Relaxed surfaces of TaPd9Ga2 (P4/mmm)

Miller indices refer to the conventional cell with roughly a = 3.9 Å, c = 11.8 Å. A slab's termination, or an adsorbate's site, needn't be the most stable one. Unless it was free, the lattice is the bulk crystal's, which may come from another functional.

A (001) slab with Pd5Ta beyond the crystal's formula (2 Ga, 14 Pd and 2 Ta atoms), relaxed in r2SCAN:
18
Lattice="3.9078 0 0 0 3.9078 0 0 0 30.4195" pbc="T T F"
Pd 1.954 0 7.489
Pd 0 1.954 7.489
Pd 1.954 1.954 9.348
Ta 0 0 9.357
Pd 1.954 0 11.276
Pd 0 1.954 11.276
Pd 1.954 1.954 13.245
Ga 0 0 13.378
Pd 1.954 0 15.21
Pd 0 1.954 15.21
Ga 0 0 17.041
Pd 1.954 1.954 17.174
Pd 1.954 0 19.143
Pd 0 1.954 19.143
Ta 0 0 21.063
Pd 1.954 1.954 21.072
Pd 1.954 0 22.931
Pd 0 1.954 22.931

A (001) slab with Ga2Pd4 beyond the crystal's formula (4 Ga, 13 Pd and 1 Ta atoms), relaxed in r2SCAN:
18
Lattice="3.9078 0 0 0 3.9078 0 0 0 30.4941" pbc="T T F"
Pd 1.954 1.954 7.442
Ga 0 0 7.653
Pd 1.954 0 9.409
Pd 0 1.954 9.409
Ga 0 0 11.274
Pd 1.954 1.954 11.357
Pd 1.954 0 13.325
Pd 0 1.954 13.325
Ta 0 0 15.247
Pd 1.954 1.954 15.247
Pd 1.954 0 17.169
Pd 0 1.954 17.169
Pd 1.954 1.954 19.137
Ga 0 0 19.22
Pd 1.954 0 21.085
Pd 0 1.954 21.085
Ga 0 0 22.841
Pd 1.954 1.954 23.052

A (001) slab with Ga2Pd7Ta beyond the crystal's formula (4 Ga, 16 Pd and 2 Ta atoms), relaxed in r2SCAN:
22
Lattice="3.9078 0 0 0 3.9078 0 0 0 34.5677" pbc="T T F"
Pd 1.954 1.954 7.506
Ga 0 0 7.691
Pd 1.954 0 9.483
Pd 0 1.954 9.483
Pd 1.954 1.954 11.376
Ta 0 0 11.501
Pd 1.954 0 13.336
Pd 0 1.954 13.336
Pd 1.954 1.954 15.314
Ga 0 0 15.475
Pd 1.954 0 17.284
Pd 0 1.954 17.284
Ga 0 0 19.093
Pd 1.954 1.954 19.254
Pd 1.954 0 21.231
Pd 0 1.954 21.231
Ta 0 0 23.067
Pd 1.954 1.954 23.191
Pd 1.954 0 25.085
Pd 0 1.954 25.085
Ga 0 0 26.877
Pd 1.954 1.954 27.062

A (001) slab (2 Ga, 9 Pd and 1 Ta atoms), relaxed in RPBE with the first 4 atoms held:
12
Lattice="3.9725 0 0 0 3.9725 0 0 0 24.8019" pbc="T T F"
Pd 1.986 0 11.333
Pd 0 1.986 11.333
Pd 1.986 1.986 13.343
Ga 0 0 13.452
Pd 1.986 0 7.501
Pd 0 1.986 7.501
Ta 0 0 9.383
Pd 1.986 1.986 9.388
Pd 1.986 0 15.345
Pd 0 1.986 15.345
Ga 0 0 17.139
Pd 1.986 1.986 17.358

A (001) slab with H added as an adsorbate (4 Ga, 1 H, 18 Pd and 2 Ta atoms), relaxed in RPBE with the first 16 atoms held:
25
Lattice="3.9725 3.9725 0 -3.9725 3.9725 0 0 0 24.8019" pbc="T T F"
Pd -1.986 1.986 6.194
Pd 1.986 1.986 6.194
Ga 0 0 6.413
Ga 0 3.972 6.413
Pd 0 1.986 8.207
Pd -1.986 3.972 8.207
Pd 1.986 3.972 8.207
Pd 0 5.959 8.207
Ga 0 0 10.1
Ga 0 3.972 10.1
Pd -1.986 1.986 10.209
Pd 1.986 1.986 10.209
Pd 0 1.986 12.219
Pd -1.986 3.972 12.219
Pd 1.986 3.972 12.219
Pd 0 5.959 12.219
Ta 0 0 14.137
Pd 1.986 1.986 14.136
Ta 0 3.973 14.137
Pd -1.986 1.986 14.191
Pd 0.008 1.986 16.065
Pd -1.986 3.98 16.065
Pd 1.986 3.965 16.065
Pd -0.008 5.959 16.065
H 1.985 1.985 16.517

A (001) slab with H added as an adsorbate (4 Ga, 1 H, 18 Pd and 2 Ta atoms), relaxed in RPBE with the first 16 atoms held:
25
Lattice="3.9725 3.9725 0 -3.9725 3.9725 0 0 0 24.8019" pbc="T T F"
Pd -1.986 1.986 6.194
Pd 1.986 1.986 6.194
Ga 0 0 6.413
Ga 0 3.972 6.413
Pd 0 1.986 8.207
Pd -1.986 3.972 8.207
Pd 1.986 3.972 8.207
Pd 0 5.959 8.207
Ga 0 0 10.1
Ga 0 3.972 10.1
Pd -1.986 1.986 10.209
Pd 1.986 1.986 10.209
Pd 0 1.986 12.219
Pd -1.986 3.972 12.219
Pd 1.986 3.972 12.219
Pd 0 5.959 12.219
Ta 0 0 14.182
Pd -1.986 1.986 14.161
Pd 1.986 1.986 14.161
Ta 0 3.972 14.178
Pd 0 1.986 16.081
Pd -1.986 3.972 16.081
Pd 1.986 3.972 16.081
Pd 0 5.959 16.081
H 0 0 16.417

A (001) slab with H added as an adsorbate (4 Ga, 1 H, 18 Pd and 2 Ta atoms), relaxed in RPBE with the first 16 atoms held:
25
Lattice="3.9725 3.9725 0 -3.9725 3.9725 0 0 0 24.8019" pbc="T T F"
Pd -1.986 1.986 6.194
Pd 1.986 1.986 6.194
Ga 0 0 6.413
Ga 0 3.972 6.413
Pd 0 1.986 8.207
Pd -1.986 3.972 8.207
Pd 1.986 3.972 8.207
Pd 0 5.959 8.207
Ga 0 0 10.1
Ga 0 3.972 10.1
Pd -1.986 1.986 10.209
Pd 1.986 1.986 10.209
Pd 0 1.986 12.219
Pd -1.986 3.972 12.219
Pd 1.986 3.972 12.219
Pd 0 5.959 12.219
Pd -1.956 1.986 14.147
Pd 1.956 1.986 14.147
Ta 0 3.991 14.2
Ta 0 7.927 14.2
Pd 0 1.986 16.104
Pd -1.986 3.972 16.078
Pd 1.986 3.972 16.078
Pd 0 5.959 16.065
H 0 1.986 17.717

A (313) slab (18 Ga, 81 Pd and 9 Ta atoms), relaxed in r2SCAN:
108
Lattice="12.3164 0 0 -1.2399 12.2951 0 0 0 24.3835" pbc="T T F"
Pd 9.532 2.665 7.485
Pd 10.39 11.024 7.507
Pd 0.703 6.65 7.558
Pd 8.43 9.028 7.645
Pd 4.431 10.832 7.584
Ga 7.223 0.74 7.728
Pd 1.185 0.802 7.696
Pd 4.869 4.852 7.686
Ta 11.035 4.943 7.733
Pd 2.97 2.885 7.835
Pd 6.652 6.922 7.76
Ga 2.41 9.091 7.758
Pd 0.377 3.251 8.402
Pd 6.856 3.091 8.517
Pd 10.44 7.278 8.489
Pd 4.081 7.374 8.46
Pd 7.929 11.537 8.509
Pd 4.931 1.072 8.638
Pd 8.641 5.196 8.555
Pd -0.022 9.283 8.578
Ta 11.114 1.003 8.716
Ga 2.54 5.225 8.691
Ga 6.039 9.241 8.704
Pd 1.821 11.333 8.752
Ta 9.805 9.709 9.767
Pd -0.677 11.616 9.83
Ga 2.599 1.423 9.887
Pd 8.634 1.524 9.873
Pd 4.53 3.467 9.933
Pd 10.422 3.554 9.871
Pd -0.046 5.59 9.894
Ga 6.054 5.558 9.861
Pd 8.089 7.596 9.87
Pd 1.766 7.666 9.9
Pd 3.706 9.683 9.921
Pd 5.56 11.707 9.886
Pd 1.867 3.798 10.807
Pd -0.051 1.827 10.944
Pd 3.673 5.942 10.911
Ta 9.834 5.985 10.95
Ga 6.087 1.805 11.035
Pd 7.96 3.918 11.005
Pd -0.721 8.049 10.96
Pd 5.552 7.952 10.971
Pd 7.401 10.044 11.023
Pd 9.181 12.095 11.02
Ga 1.307 10.064 11.051
Pd 3.163 12.108 11.114
Pd 1.845 0.129 12.076
Pd 7.971 0.218 12.198
Pd 3.678 2.234 12.192
Ta 9.837 2.234 12.192
Pd 11.703 4.25 12.186
Pd 7.423 6.331 12.18
Ga 1.309 6.369 12.179
Pd 3.059 8.382 12.192
Pd 9.217 8.382 12.192
Ga 4.808 10.394 12.205
Pd 11.01 10.432 12.204
Pd 5.512 4.339 12.308
Ga 1.27 2.663 13.349
Pd 2.954 4.655 13.269
Ga 4.81 6.699 13.333
Pd 11.713 0.55 13.378
Pd 7.408 2.641 13.44
Pd 9.253 4.668 13.364
Pd 11.032 6.719 13.36
Pd 6.838 8.714 13.423
Pd 0.565 8.811 13.413
Ta 8.6 10.778 13.434
Pd 2.444 10.821 13.472
Pd 5.49 0.669 13.577
Pd 9.251 0.914 14.513
Pd 2.827 1.001 14.45
Pd 11.039 2.944 14.51
Ga 4.757 3.044 14.496
Pd 0.557 5.056 14.498
Pd 2.411 7.08 14.463
Pd 4.351 9.097 14.484
Pd 10.345 9.167 14.514
Ga 0.063 11.205 14.523
Pd 6.163 11.173 14.489
Pd 6.794 5.147 14.553
Ta 8.629 7.054 14.616
Pd 4.296 5.431 15.632
Pd 2.426 3.396 15.746
Ta 8.559 3.465 15.668
Ga 0.078 7.522 15.679
Ga 3.577 11.538 15.692
Pd 6.139 7.48 15.806
Pd 9.792 11.567 15.829
Pd 0.501 1.377 15.866
Pd 10.505 5.226 15.875
Pd 2.036 9.389 15.924
Pd 7.993 9.485 15.894
Pd 6.98 1.217 15.981
Pd 4.387 1.583 16.548
Ga 3.707 7.672 16.626
Pd -0.535 9.841 16.624
Ga 0.134 3.728 16.655
Pd 6.172 3.666 16.688
Pd 10.003 7.735 16.738
Ta 7.398 11.82 16.65
Pd 1.248 11.911 16.698
Pd 1.686 5.931 16.8
Pd 5.414 10.113 16.825
Pd 10.141 1.802 16.899
Pd 8.043 5.739 16.877

A (114) slab (12 Ga, 54 Pd and 6 Ta atoms), relaxed in r2SCAN with the first 28 atoms held:
72
Lattice="5.5264 0 0 0 16.0807 0 0 0 26.5963" pbc="T T F"
Pd 1.382 10.828 11.118
Pd 4.145 10.828 11.118
Pd 0 13.203 11.464
Ga 2.763 13.284 11.54
Pd 1.382 15.574 11.806
Pd 4.145 15.574 11.806
Ga 0 1.784 12.071
Pd 2.763 1.865 12.147
Pd 1.382 4.24 12.493
Pd 4.145 4.24 12.493
Pd 0 6.584 12.809
Ta 2.763 6.584 12.809
Pd 1.382 8.928 13.125
Pd 4.145 8.928 13.125
Pd 2.763 11.304 13.471
Ga 0 11.384 13.547
Pd 1.382 13.675 13.813
Pd 4.145 13.675 13.813
Ga 2.763 15.966 14.078
Pd 0 16.046 14.154
Pd 1.382 2.341 14.5
Pd 4.145 2.341 14.5
Ta 0 4.685 14.816
Pd 2.763 4.685 14.816
Pd 1.382 7.029 15.132
Pd 4.145 7.029 15.132
Pd 0 9.405 15.478
Ga 2.763 9.485 15.554
Pd 0 0.693 7.66
Ga 2.763 1.053 7.717
Pd 1.37 3.247 7.818
Pd 4.156 3.247 7.818
Ga 0 5.532 8.244
Pd 2.763 5.589 8.213
Pd 1.374 8.057 8.429
Pd 4.152 8.057 8.429
Pd 0 10.375 8.723
Ta 2.763 10.381 8.969
Pd 1.415 12.707 9.15
Pd 4.111 12.707 9.15
Pd 2.763 15.129 9.328
Ga 0 15.058 9.544
Pd 1.376 1.398 9.863
Pd 4.15 1.398 9.863
Ga 2.763 3.636 10.075
Pd 0 3.779 10.15
Pd 1.384 6.164 10.498
Pd 4.143 6.164 10.498
Ta 0 8.521 10.674
Pd 2.763 8.488 10.791
Pd 1.38 11.774 15.8
Pd 4.146 11.774 15.8
Ga 0 14.068 16.119
Pd 2.763 14.159 16.137
Pd 1.395 0.462 16.481
Pd 4.131 0.462 16.481
Pd 0 2.832 16.815
Ta 2.763 2.792 16.932
Pd 1.363 5.156 17.169
Pd 4.163 5.156 17.169
Pd 2.763 7.557 17.429
Ga 0 7.656 17.393
Pd 1.386 9.894 17.81
Pd 4.14 9.894 17.81
Ga 2.763 12.214 17.984
Pd 0 12.28 18.123
Pd 1.355 14.634 18.452
Pd 4.171 14.634 18.452
Ta 0 0.859 18.607
Pd 2.763 0.84 18.91
Pd 1.367 3.09 19.158
Pd 4.159 3.09 19.158

A (215) slab (16 Ga, 72 Pd and 8 Ta atoms), relaxed in r2SCAN with the first 34 atoms held:
96
Lattice="8.738 0 0 0 14.5868 0 0 0 26.0948" pbc="T T F"
Pd 4.369 6.772 11.198
Pd 4.369 14.095 11.175
Pd 5.243 2.127 11.399
Ga 5.243 9.479 11.355
Pd 6.117 4.711 11.648
Pd 6.117 12.004 11.648
Pd 6.99 7.295 11.897
Ga 6.99 14.53 11.941
Pd 7.864 2.65 12.098
Pd 7.864 9.914 12.121
Ta 0 5.234 12.348
Pd 0 12.528 12.348
Pd 0.874 0.555 12.575
Pd 0.874 7.818 12.597
Pd 1.748 3.174 12.798
Ga 1.748 10.526 12.754
Pd 2.621 5.758 13.047
Pd 2.621 13.051 13.047
Ga 3.495 0.99 13.341
Pd 3.495 8.342 13.297
Pd 4.369 3.697 13.498
Pd 4.369 10.961 13.52
Ta 5.243 6.281 13.747
Pd 5.243 13.575 13.747
Pd 6.117 1.602 13.974
Pd 6.117 8.865 13.996
Pd 6.99 4.221 14.197
Ga 6.99 11.573 14.153
Pd 7.864 6.805 14.447
Pd 7.864 14.098 14.447
Ga 0 2.036 14.74
Pd 0 9.389 14.696
Pd 0.874 4.744 14.897
Pd 0.874 12.008 14.919
Pd 7.923 1.619 7.54
Pd -0.001 4.163 7.744
Ga 0.193 11.579 7.989
Pd 0.912 14.099 8.04
Pd 1.044 6.852 8.104
Pd 1.621 9.48 8.214
Ta 1.675 2.08 8.361
Pd 2.642 4.614 8.365
Pd 2.705 12.079 8.474
Pd 3.458 0.123 8.603
Pd 4.42 2.655 8.779
Ga 3.498 7.429 8.751
Pd 4.345 9.897 8.884
Pd 5.244 5.203 9.045
Ga 5.193 12.479 9.229
Pd 6.09 0.561 9.333
Pd 6.092 7.858 9.375
Pd 7.037 10.424 9.422
Ta 6.976 3.126 9.533
Pd 7.722 13.041 9.673
Pd 7.867 5.76 9.8
Ga 8.675 8.448 9.924
Pd 8.695 1.041 10.046
Pd 0.852 3.668 10.258
Pd 0.871 10.995 10.326
Pd 1.758 6.202 10.549
Ga 1.773 13.492 10.532
Pd 2.635 1.621 10.714
Pd 2.572 8.85 10.719
Ta 3.556 4.168 10.851
Pd 3.507 11.443 10.99
Pd 1.751 0.038 15.123
Ta 1.708 7.327 15.247
Pd 2.621 2.651 15.355
Pd 2.61 9.905 15.36
Pd 3.492 5.298 15.56
Ga 3.516 12.611 15.594
Pd 4.382 0.577 15.778
Pd 4.383 7.835 15.832
Ga 5.284 3.075 16.131
Pd 5.293 10.384 16.153
Pd 6.13 5.778 16.335
Pd 6.15 13.027 16.402
Ta 7.047 8.374 16.467
Pd 7.068 0.995 16.592
Pd 7.927 3.637 16.753
Pd 7.845 10.927 16.763
Ga 0.059 13.61 16.874
Pd 0.032 6.31 17.047
Pd 0.891 1.563 17.247
Pd 0.844 8.869 17.315
Ga 1.729 4.075 17.364
Pd 1.759 11.449 17.462
Pd 2.655 14.036 17.645
Ta 3.458 9.472 17.703
Pd 2.641 6.916 17.752
Pd 3.459 2.114 17.905
Pd 4.224 4.696 18.042
Ga 5.133 0.123 18.13
Pd 4.344 11.88 18.14
Pd 5.318 7.626 18.319
Pd 6.038 2.551 18.49

A (115) slab (12 Ga, 54 Pd and 6 Ta atoms), relaxed in r2SCAN with the first 30 atoms held:
72
Lattice="5.5264 0 0 2.7632 18.0916 0 0 0 25.0249" pbc="T T F"
Pd 5.526 2.924 10.439
Pd 4.145 11.945 10.411
Pd 6.908 11.945 10.411
Pd 1.382 5.246 11.046
Pd 4.145 5.246 11.046
Pd 2.763 14.268 11.018
Ga 5.526 14.339 11.103
Pd 2.763 7.541 11.62
Ta 5.526 7.541 11.62
Pd 4.145 16.586 11.62
Pd 6.908 16.586 11.62
Ga 5.526 0.742 12.138
Pd 2.763 0.813 12.223
Pd 4.145 9.835 12.195
Pd 6.908 9.835 12.195
Pd 1.382 3.136 12.83
Pd 4.145 3.136 12.83
Pd 5.526 12.158 12.802
Ga 2.763 12.229 12.887
Ta 2.763 5.43 13.404
Pd 5.526 5.43 13.404
Pd 4.145 14.476 13.404
Pd 6.908 14.476 13.404
Ga 5.526 16.723 13.922
Pd 1.382 7.725 13.979
Pd 4.145 7.725 13.979
Pd 2.763 16.795 14.007
Pd 1.382 1.026 14.614
Pd 4.145 1.026 14.614
Pd 2.763 10.047 14.586
Pd 4.158 9.615 7.484
Pd 6.895 9.615 7.484
Pd 5.526 0.144 7.63
Ga 2.763 0.501 7.718
Pd 2.764 11.834 7.977
Pd 1.37 2.658 8.062
Pd 4.156 2.658 8.062
Ta 5.526 11.776 8.26
Pd 2.763 4.93 8.713
Ga 5.526 4.871 8.732
Pd 4.184 14.068 8.686
Pd 6.871 14.068 8.684
Pd 5.527 16.441 9.1
Pd 1.367 7.33 9.235
Pd 4.16 7.33 9.235
Ga 2.764 16.345 9.323
Ta 2.764 9.67 9.719
Pd 5.527 9.607 9.841
Pd 1.376 0.606 9.899
Pd 4.151 0.606 9.899
Ga 2.763 2.807 10.36
Ga 5.527 10.164 14.665
Pd 4.139 12.365 15.126
Pd 6.913 12.365 15.126
Pd 2.763 3.364 15.183
Ta 5.526 3.301 15.306
Ga 2.762 14.718 15.702
Pd 1.397 5.641 15.79
Pd 4.129 5.641 15.79
Pd 5.526 14.621 15.924
Pd 5.526 8.041 16.312
Ga 2.763 8.101 16.293
Pd 4.182 16.995 16.34
Pd 6.869 16.995 16.339
Ta 2.763 1.195 16.765
Pd 5.526 1.137 17.048
Pd 4.134 10.313 16.963
Pd 6.919 10.313 16.963
Ga 5.527 12.47 17.307
Pd 2.763 12.827 17.395
Pd 1.395 3.356 17.541
Pd 4.131 3.356 17.541

A (111) slab (8 Ga, 36 Pd and 4 Ta atoms), relaxed in r2SCAN:
48
Lattice="5.5264 0 0 2.7632 12.0024 0 0 0 24.8059" pbc="T T F"
Pd 1.428 1.559 7.6
Pd 4.099 1.559 7.6
Pd 2.763 7.546 7.655
Ga 5.526 7.427 7.752
Pd 2.763 11.379 8.321
Pd 1.376 5.326 8.386
Pd 4.151 5.326 8.386
Ta 5.526 11.506 8.563
Ga 2.763 3.254 9.228
Pd 4.173 9.255 9.153
Pd 6.88 9.255 9.153
Pd 5.526 3.13 9.309
Ga 2.763 6.812 10.145
Pd 1.368 0.937 10.235
Pd 4.159 0.937 10.235
Pd 5.526 6.946 10.221
Ta 2.763 10.728 10.972
Pd 1.39 4.684 11.052
Pd 4.136 4.684 11.052
Pd 5.526 10.736 11.051
Pd 4.14 8.584 11.916
Pd 6.913 8.584 11.916
Pd 2.763 2.485 12.034
Ga 5.526 2.643 12.011
Ga 5.526 6.178 12.795
Pd 2.763 6.336 12.772
Pd 1.387 0.238 12.89
Pd 4.14 0.238 12.89
Pd 1.39 4.138 13.754
Pd 4.136 4.138 13.754
Pd 2.763 10.088 13.755
Ta 5.526 10.096 13.834
Pd 5.526 1.876 14.585
Pd 4.159 7.884 14.571
Pd 6.894 7.884 14.571
Ga 2.763 2.01 14.661
Pd 5.526 5.691 15.497
Ga 2.763 5.568 15.578
Pd 4.116 11.569 15.653
Pd 6.937 11.569 15.653
Ta 2.763 9.318 16.243
Pd 1.376 3.496 16.42
Pd 4.151 3.496 16.42
Pd 5.526 9.445 16.484
Ga 5.526 1.394 17.054
Pd 2.763 1.275 17.151
Pd 4.099 7.263 17.206
Pd 6.954 7.263 17.206

A (215) slab (16 Ga, 72 Pd and 8 Ta atoms), relaxed in r2SCAN with the first 36 atoms held:
96
Lattice="8.738 0 0 0 14.5868 0 0 0 25.8454" pbc="T T F"
Ta 5.243 6.281 10.948
Pd 5.243 13.575 10.948
Pd 6.117 1.602 11.175
Pd 6.117 8.865 11.198
Pd 6.99 4.221 11.399
Ga 6.99 11.573 11.355
Pd 7.864 6.805 11.648
Pd 7.864 14.098 11.648
Ga 0 2.036 11.941
Pd 0 9.389 11.897
Pd 0.874 4.744 12.098
Pd 0.874 12.008 12.121
Pd 1.748 0.035 12.348
Ta 1.748 7.328 12.348
Pd 2.621 2.649 12.575
Pd 2.621 9.912 12.597
Pd 3.495 5.268 12.798
Ga 3.495 12.62 12.754
Pd 4.369 0.558 13.047
Pd 4.369 7.852 13.047
Ga 5.243 3.083 13.341
Pd 5.243 10.436 13.297
Pd 6.117 5.791 13.498
Pd 6.117 13.055 13.52
Pd 6.99 1.082 13.747
Ta 6.99 8.375 13.747
Pd 7.864 3.696 13.974
Pd 7.864 10.959 13.996
Pd 0 6.314 14.197
Ga 0 13.667 14.153
Pd 0.874 1.605 14.447
Pd 0.874 8.899 14.447
Ga 1.748 4.13 14.74
Pd 1.748 11.483 14.696
Pd 2.621 6.838 14.897
Pd 2.621 14.101 14.919
Pd 0.911 3.724 7.539
Pd 0.964 11.072 7.595
Pd 1.747 6.262 7.747
Pd 2.637 1.604 8.013
Ga 1.87 13.51 7.952
Pd 2.778 8.938 8.069
Pd 3.54 11.518 8.182
Ta 3.41 4.165 8.362
Pd 4.382 6.717 8.4
Pd 4.396 14.154 8.433
Pd 5.186 2.198 8.616
Ga 5.264 9.529 8.728
Pd 6.14 4.743 8.816
Pd 6.11 12.024 8.85
Pd 6.975 7.28 9.072
Ga 6.93 0.004 9.207
Pd 7.834 2.643 9.335
Pd 7.803 9.952 9.336
Ta 8.704 5.224 9.531
Pd 8.664 12.575 9.519
Pd 0.766 0.541 9.669
Pd 0.862 7.859 9.795
Pd 1.699 3.134 10.041
Ga 1.713 10.545 9.958
Pd 2.589 5.764 10.258
Pd 2.61 13.058 10.304
Ga 3.503 0.994 10.501
Pd 3.494 8.313 10.546
Pd 4.373 3.713 10.721
Pd 4.358 10.961 10.738
Pd 3.485 2.158 15.11
Ta 3.449 9.428 15.247
Pd 4.417 4.754 15.376
Pd 4.355 12.002 15.362
Ga 5.244 0.111 15.567
Pd 5.239 7.399 15.555
Pd 6.124 2.62 15.765
Pd 6.129 9.932 15.83
Ga 7.075 5.153 16.181
Pd 7.042 12.476 16.15
Pd 7.871 7.88 16.331
Pd 7.963 0.52 16.39
Ta 0.055 10.466 16.466
Pd 8.705 3.141 16.685
Pd 0.888 5.734 16.717
Pd 0.859 12.995 16.777
Ga 1.791 1.132 16.859
Pd 1.785 8.386 17.05
Pd 2.656 3.71 17.218
Ga 3.501 6.177 17.343
Pd 2.587 10.943 17.32
Pd 3.491 13.516 17.478
Pd 4.315 1.53 17.625
Ta 5.2 11.56 17.699
Pd 4.393 9.012 17.755
Pd 5.386 4.136 17.877
Pd 5.962 6.768 18.001
Ga 6.803 2.013 18.096
Pd 6.073 14.012 18.085
Pd 7.067 9.731 18.32

A (114) slab (12 Ga, 54 Pd and 6 Ta atoms), relaxed in r2SCAN with the first 28 atoms held:
72
Lattice="5.5264 0 0 0 16.0807 0 0 0 26.6767" pbc="T T F"
Pd 0 13.203 11.122
Ga 2.763 13.284 11.199
Pd 1.382 15.574 11.464
Pd 4.145 15.574 11.464
Ga 0 1.784 11.729
Pd 2.763 1.865 11.806
Pd 1.382 4.24 12.152
Pd 4.145 4.24 12.152
Pd 0 6.584 12.468
Ta 2.763 6.584 12.468
Pd 1.382 8.928 12.784
Pd 4.145 8.928 12.784
Pd 2.763 11.304 13.129
Ga 0 11.384 13.206
Pd 1.382 13.675 13.471
Pd 4.145 13.675 13.471
Ga 2.763 15.966 13.737
Pd 0 16.046 13.813
Pd 1.382 2.341 14.159
Pd 4.145 2.341 14.159
Ta 0 4.685 14.475
Pd 2.763 4.685 14.475
Pd 1.382 7.029 14.791
Pd 4.145 7.029 14.791
Pd 0 9.405 15.136
Ga 2.763 9.485 15.213
Pd 1.382 11.776 15.478
Pd 4.145 11.776 15.478
Pd 1.371 3.436 7.614
Pd 4.155 3.436 7.614
Pd 2.763 5.731 7.834
Ga 0 5.598 7.921
Pd 1.372 8.088 8.086
Pd 4.154 8.088 8.086
Pd 0 10.378 8.386
Ta 2.763 10.381 8.645
Pd 1.405 12.679 8.806
Pd 4.121 12.679 8.806
Pd 2.763 15.014 9.162
Ga 0 15.109 9.256
Pd 1.359 1.297 9.396
Pd 4.168 1.297 9.396
Ga 2.763 3.528 9.775
Pd 0 3.672 9.893
Pd 1.383 6.141 10.15
Pd 4.144 6.141 10.15
Ta 0 8.503 10.335
Pd 2.763 8.476 10.458
Pd 1.37 10.813 10.795
Pd 4.157 10.813 10.795
Ga 0 14.063 15.781
Pd 2.763 14.16 15.81
Pd 1.394 0.458 16.152
Pd 4.133 0.458 16.152
Pd 0 2.787 16.498
Ta 2.763 2.761 16.59
Pd 1.372 5.12 16.754
Pd 4.154 5.12 16.754
Ga 0 7.717 17.156
Pd 2.763 7.455 17.297
Pd 1.398 9.883 17.462
Pd 4.128 9.883 17.462
Ga 2.763 12.238 17.652
Pd 0 12.295 17.788
Pd 1.357 14.672 18.139
Pd 4.169 14.672 18.139
Ta 0 0.862 18.298
Pd 2.763 0.932 18.561
Pd 1.376 3.238 18.847
Pd 4.15 3.238 18.847
Ga 2.763 5.475 18.932
Pd 0 5.863 18.929
